Relaxed surfaces of CaAu2Al3 (C2/m)

Miller indices refer to the conventional cell with roughly a = 17.1 Å, b = 4.2 Å, c = 10.4 Å, beta = 106.8°. A slab's termination, or an adsorbate's site, needn't be the most stable one. Unless it was free, the lattice is the bulk crystal's, which may come from another functional.

A (11-3) slab (27 Al, 18 Au and 9 Ca atoms), relaxed in RPBE:
54
Lattice="8.8305 0 0 2.7722 15.3872 0 0 0 21.8392" pbc="T T F"
Au 2.261 10.822 7.674
Al 2.435 2.228 7.824
Au 1.767 4.734 7.758
Au 6.126 5.983 8.006
Al 8.727 6.591 8.037
Al 9.213 12.66 8.03
Al 6.818 0.027 8.175
Ca 7.824 3.254 8.172
Ca 3.234 7.618 8.212
Al 9.149 9.259 8.249
Al 3.089 13.274 8.233
Al 6.497 8.561 8.314
Al 4.715 10.8 8.367
Ca 6.246 14.183 8.368
Au 0.641 0.512 8.515
Au 7.29 11.126 8.645
Al 4.267 4.322 8.741
Au 4.845 1.711 8.771
Al 1.501 5.19 10.285
Au 10.114 13.775 10.344
Au 9.656 7.744 10.467
Au 5.026 8.965 10.602
Ca 2.212 10.715 10.757
Al 5.473 0.153 10.91
Al 8.162 0.927 10.871
Ca 6.776 6.266 10.92
Al 7.682 9.519 10.888
Al 8.078 12.379 10.929
Al 3.747 13.96 10.92
Al 5.87 3.013 10.951
Al 5.39 11.605 10.968
Ca 2.509 1.817 11.082
Au 8.526 3.567 11.238
Au 3.895 4.788 11.372
Au 6.209 14.145 11.496
Al 3.22 7.342 11.554
Al 9.285 8.21 13.098
Au 8.707 10.821 13.068
Au 6.262 1.406 13.194
Au 4.08 12.02 13.324
Al 8.837 1.732 13.473
Al 7.054 3.971 13.525
Ca 10.077 13.736 13.471
Al 4.403 3.273 13.59
Ca 1.488 4.914 13.627
Al 4.404 14.645 13.606
Ca 5.728 9.278 13.668
Al 6.734 12.506 13.664
Al 4.825 5.941 13.802
Au 7.425 6.549 13.833
Al 7.11 15.259 13.809
Al 2.286 10.304 14.015
Au 2.954 7.798 14.081
Au 2.46 1.71 14.165

A (11-3) slab with Cl added as an adsorbate (27 Al, 18 Au, 9 Ca and 1 Cl atoms), relaxed in RPBE with the first 32 atoms held:
55
Lattice="8.8305 0 0 2.7722 15.3872 0 0 0 21.8392" pbc="T T F"
Au 2.261 10.822 6.424
Au 1.767 4.734 6.508
Al 2.435 2.228 6.574
Au 6.126 5.983 6.756
Al 8.727 6.591 6.787
Al 9.213 12.66 6.78
Al 6.818 0.027 6.925
Ca 7.824 3.254 6.922
Ca 3.234 7.618 6.962
Al 9.149 9.259 6.999
Al 3.089 13.274 6.983
Al 6.497 8.561 7.064
Al 4.715 10.8 7.117
Ca 6.246 14.183 7.118
Au 0.641 0.512 7.265
Au 7.29 11.126 7.395
Au 4.845 1.711 7.521
Al 4.267 4.322 7.491
Al 1.501 5.19 9.035
Au 10.114 13.775 9.094
Au 9.656 7.744 9.217
Au 5.026 8.965 9.352
Ca 2.212 10.715 9.507
Al 8.162 0.927 9.621
Al 7.682 9.519 9.638
Al 5.473 0.153 9.66
Al 5.87 3.013 9.701
Ca 6.776 6.266 9.67
Al 5.39 11.605 9.718
Al 8.078 12.379 9.679
Al 3.747 13.96 9.67
Ca 2.509 1.817 9.832
Au 8.521 3.578 9.99
Au 3.889 4.789 10.116
Au 6.209 14.149 10.242
Al 3.214 7.349 10.315
Au 8.637 10.821 11.747
Al 9.256 8.253 11.866
Au 6.261 1.418 11.958
Au 4.068 12.086 11.966
Al 8.835 1.767 12.215
Al 4.405 3.315 12.341
Al 7.057 4.002 12.276
Al 4.383 14.704 12.317
Ca 1.474 4.979 12.373
Ca 5.695 9.325 12.418
Al 6.709 12.538 12.415
Al 4.779 6.01 12.518
Ca 10.059 13.658 12.496
Au 7.391 6.582 12.589
Al 7.101 15.284 12.554
Au 2.914 7.93 12.824
Au 2.462 1.757 12.911
Al 2.213 10.47 12.93
Cl 10.479 11.789 14.728

A (11-3) slab with Cl added as an adsorbate (27 Al, 18 Au, 9 Ca and 1 Cl atoms), relaxed in RPBE with the first 32 atoms held:
55
Lattice="8.8305 0 0 2.7722 15.3872 0 0 0 21.8392" pbc="T T F"
Au 2.261 10.822 6.424
Au 1.767 4.734 6.508
Al 2.435 2.228 6.574
Au 6.126 5.983 6.756
Al 8.727 6.591 6.787
Al 9.213 12.66 6.78
Al 6.818 0.027 6.925
Ca 7.824 3.254 6.922
Ca 3.234 7.618 6.962
Al 9.149 9.259 6.999
Al 3.089 13.274 6.983
Al 6.497 8.561 7.064
Al 4.715 10.8 7.117
Ca 6.246 14.183 7.118
Au 0.641 0.512 7.265
Au 7.29 11.126 7.395
Au 4.845 1.711 7.521
Al 4.267 4.322 7.491
Al 1.501 5.19 9.035
Au 10.114 13.775 9.094
Au 9.656 7.744 9.217
Au 5.026 8.965 9.352
Ca 2.212 10.715 9.507
Al 8.162 0.927 9.621
Al 7.682 9.519 9.638
Al 5.473 0.153 9.66
Al 5.87 3.013 9.701
Ca 6.776 6.266 9.67
Al 5.39 11.605 9.718
Al 8.078 12.379 9.679
Al 3.747 13.96 9.67
Ca 2.509 1.817 9.832
Au 8.523 3.572 9.988
Au 3.884 4.765 10.106
Au 6.212 14.149 10.244
Al 3.23 7.332 10.288
Al 9.266 8.201 11.828
Au 8.719 10.827 11.785
Au 6.268 1.398 11.944
Au 4.076 12.002 12.067
Al 8.839 1.746 12.208
Ca 10.083 13.731 12.237
Al 4.392 3.247 12.337
Al 7.039 3.97 12.267
Ca 1.473 4.916 12.397
Al 6.742 12.519 12.393
Al 4.417 14.621 12.357
Al 4.809 5.912 12.51
Au 7.434 6.513 12.584
Al 7.113 15.267 12.569
Al 2.279 10.279 12.742
Au 2.932 7.768 12.79
Au 2.448 1.694 12.919
Ca 5.808 9.3 12.887
Cl 6.544 8.444 15.145

A (11-3) slab with OH added as an adsorbate (27 Al, 18 Au, 9 Ca, 1 H and 1 O atoms), relaxed in RPBE with the first 32 atoms held:
56
Lattice="8.8305 0 0 2.7722 15.3872 0 0 0 21.8392" pbc="T T F"
Au 2.261 10.822 6.424
Au 1.767 4.734 6.508
Al 2.435 2.228 6.574
Au 6.126 5.983 6.756
Al 8.727 6.591 6.787
Al 9.213 12.66 6.78
Al 6.818 0.027 6.925
Ca 7.824 3.254 6.922
Ca 3.234 7.618 6.962
Al 9.149 9.259 6.999
Al 3.089 13.274 6.983
Al 6.497 8.561 7.064
Al 4.715 10.8 7.117
Ca 6.246 14.183 7.118
Au 0.641 0.512 7.265
Au 7.29 11.126 7.395
Au 4.845 1.711 7.521
Al 4.267 4.322 7.491
Al 1.501 5.19 9.035
Au 10.114 13.775 9.094
Au 9.656 7.744 9.217
Au 5.026 8.965 9.352
Ca 2.212 10.715 9.507
Al 8.162 0.927 9.621
Al 7.682 9.519 9.638
Al 5.473 0.153 9.66
Al 5.87 3.013 9.701
Ca 6.776 6.266 9.67
Al 5.39 11.605 9.718
Al 8.078 12.379 9.679
Al 3.747 13.96 9.67
Ca 2.509 1.817 9.832
Au 8.527 3.571 10.002
Au 3.893 4.797 10.118
Al 3.212 7.358 10.333
Au 6.237 14.117 10.406
Al 9.36 8.21 11.85
Au 8.787 10.787 11.783
Au 6.298 1.459 11.902
Au 4.134 12.101 12.102
Al 8.844 1.802 12.236
Ca 10.064 13.76 12.213
Al 7.065 4.02 12.289
Al 4.33 14.769 12.298
Al 4.427 3.311 12.353
Ca 1.512 4.945 12.383
Ca 5.764 9.269 12.415
Al 6.806 12.371 12.397
Al 4.305 0.055 12.518
Al 4.867 5.972 12.541
Au 7.478 6.578 12.579
Al 2.367 10.343 12.76
Au 3.008 7.834 12.866
Au 2.453 1.793 12.964
O 7.697 13.835 13.466
H 7.619 13.799 14.436

A (11-3) slab with OH added as an adsorbate (27 Al, 18 Au, 9 Ca, 1 H and 1 O atoms), relaxed in RPBE with the first 32 atoms held:
56
Lattice="8.8305 0 0 2.7722 15.3872 0 0 0 21.8392" pbc="T T F"
Au 2.261 10.822 6.424
Au 1.767 4.734 6.508
Al 2.435 2.228 6.574
Au 6.126 5.983 6.756
Al 8.727 6.591 6.787
Al 9.213 12.66 6.78
Al 6.818 0.027 6.925
Ca 7.824 3.254 6.922
Ca 3.234 7.618 6.962
Al 9.149 9.259 6.999
Al 3.089 13.274 6.983
Al 6.497 8.561 7.064
Al 4.715 10.8 7.117
Ca 6.246 14.183 7.118
Au 0.641 0.512 7.265
Au 7.29 11.126 7.395
Au 4.845 1.711 7.521
Al 4.267 4.322 7.491
Al 1.501 5.19 9.035
Au 10.114 13.775 9.094
Au 9.656 7.744 9.217
Au 5.026 8.965 9.352
Ca 2.212 10.715 9.507
Al 8.162 0.927 9.621
Al 7.682 9.519 9.638
Al 5.473 0.153 9.66
Al 5.87 3.013 9.701
Ca 6.776 6.266 9.67
Al 5.39 11.605 9.718
Al 8.078 12.379 9.679
Al 3.747 13.96 9.67
Ca 2.509 1.817 9.832
Au 8.522 3.579 9.989
Au 3.898 4.812 10.11
Al 3.212 7.365 10.327
Au 6.225 14.084 10.407
Au 8.876 10.863 11.728
Al 9.366 8.262 11.841
Au 3.775 12.236 11.824
Au 6.238 1.484 11.934
Al 8.832 1.838 12.208
Ca 10.072 13.908 12.245
Al 4.41 3.353 12.34
Al 7.064 4.049 12.28
Al 4.367 14.807 12.303
Ca 1.503 4.992 12.367
Al 4.87 6.011 12.534
Ca 5.798 9.453 12.531
Au 7.467 6.637 12.563
Al 7.15 12.619 12.636
Al 7.104 15.344 12.663
Al 2.366 10.335 12.806
Au 2.462 1.817 12.936
Au 3.037 7.86 12.86
O 6.244 11.447 13.717
H 5.428 11.818 14.106
